Relaxed structures: HfSi2 on Ga2AsSb(001)

The contact is strained to fit the semiconductor's face, in one or more orientations, and the learned potential PET-MAD chose the terminations. DFT then relaxed each cell, with the semiconductor's middle held.

A periodic cell with two interfaces (As21Ga32Hf21Sb18Si30), relaxed in r2SCAN:
122
Lattice="8.3514 0 0 0 8.3514 0 -1.4603 3.142 38.7042" pbc="T T T"
Ga 2.088 2.088 0
Ga 6.264 2.088 0
Ga 2.088 6.264 0
Ga 6.264 6.264 0
Sb 0 2.088 1.579
Sb 4.176 2.088 1.579
Sb 0 6.264 1.579
Sb 4.176 6.264 1.579
Ga 0 4.176 3.158
Ga 4.176 4.176 3.158
Ga 0 8.351 3.158
Ga 4.176 8.351 3.158
As 2.088 4.176 4.531
As 6.264 4.176 4.531
As 2.088 8.351 4.531
As 6.264 8.351 4.531
Ga 6.25 2.042 5.917
Ga 2.137 6.262 5.851
Ga 6.261 6.287 5.899
Ga 2.091 2.107 5.969
Sb 0.065 6.214 7.415
Sb 4.183 2.107 7.539
Sb -0.035 1.956 7.564
Sb 4.152 6.321 7.562
Ga 7.477 4.048 8.843
Ga 4.846 4.144 9.113
Ga 3.907 8.462 9.327
Hf 6.432 6.519 9.402
Ga 0.055 8.459 9.506
Sb 2.441 6.679 10.96
As 5.725 8.359 11.179
As 0.796 1.652 11.335
As 4.181 3.297 11.324
As 7.52 4.964 11.299
Hf 4.988 5.765 12.248
Hf -0.04 7.528 12.246
Hf 6.656 2.479 12.284
Hf 1.655 4.095 12.261
Hf 3.272 9.196 12.261
Si 4.969 1.637 14.341
Si 2.464 2.481 14.345
Si -0.035 3.3 14.346
Si 3.292 4.991 14.327
Si 0.808 5.821 14.314
Si 6.647 6.647 14.322
Si 4.136 7.48 14.312
Si 1.638 8.301 14.332
Si 7.465 9.144 14.342
Si 5.818 4.142 14.35
Hf 0.794 1.638 16.445
Hf 4.136 3.306 16.443
Hf 7.479 4.977 16.438
Hf 2.466 6.647 16.436
Hf 5.806 8.312 16.438
Si 6.64 2.47 17.166
Si 1.633 4.143 17.169
Si 4.97 5.809 17.171
Si -0.042 7.48 17.169
Si 3.301 9.149 17.166
Si 4.971 1.631 18.723
Si -0.042 3.303 18.724
Si 3.303 4.976 18.736
Si 6.64 6.643 18.732
Si 1.629 8.316 18.73
Hf 0.792 5.807 19.448
Hf 2.469 2.47 19.451
Hf 5.803 4.133 19.462
Hf 4.141 7.48 19.462
Hf 7.469 9.15 19.461
Si 0.793 10.004 21.548
Si 6.636 2.465 21.582
Si 4.13 3.292 21.566
Si 1.614 4.139 21.551
Si 7.474 4.983 21.565
Si 4.971 5.806 21.561
Si 2.463 6.637 21.554
Si -0.029 7.48 21.56
Si 5.819 8.314 21.577
Si 3.312 9.15 21.56
Hf 3.284 4.939 23.625
Hf 1.655 8.371 23.618
Hf -0.058 3.3 23.651
Hf 6.659 6.66 23.657
Hf 4.975 9.957 23.726
As 4.143 7.406 24.515
As 2.461 2.446 24.579
As 5.76 4.202 24.593
As -0.798 9.171 24.608
As 0.792 5.79 24.683
Ga 2.404 7.2 26.331
Ga 0.498 10.286 26.506
Ga 0.508 4.478 26.803
Sb 4.818 10.017 26.848
Ga 4.976 4.326 26.965
Sb 2.736 5.138 28.232
Sb 2.467 9.424 28.315
Sb 6.929 5.224 28.453
Sb 7.037 9.441 28.48
Ga 2.708 7.257 29.94
Ga 2.706 3.112 30.039
Ga 6.869 7.325 30.033
Ga 6.909 3.163 30.072
As 4.804 3.143 31.416
As 0.636 3.164 31.448
As 0.632 7.312 31.389
As 4.774 7.314 31.394
Ga 0.631 5.247 32.803
Ga 4.795 5.227 32.788
Ga 0.636 9.404 32.787
Ga 4.797 9.405 32.785
Sb 2.715 5.23 34.378
Sb 6.891 5.23 34.378
Sb 2.715 9.406 34.378
Sb 6.891 9.406 34.378
Ga 2.715 3.142 35.957
Ga 6.891 3.142 35.957
Ga 2.715 7.318 35.957
Ga 6.891 7.318 35.957
As 0.628 3.142 37.33
As 4.803 3.142 37.33
As 0.628 7.318 37.33
As 4.803 7.318 37.33
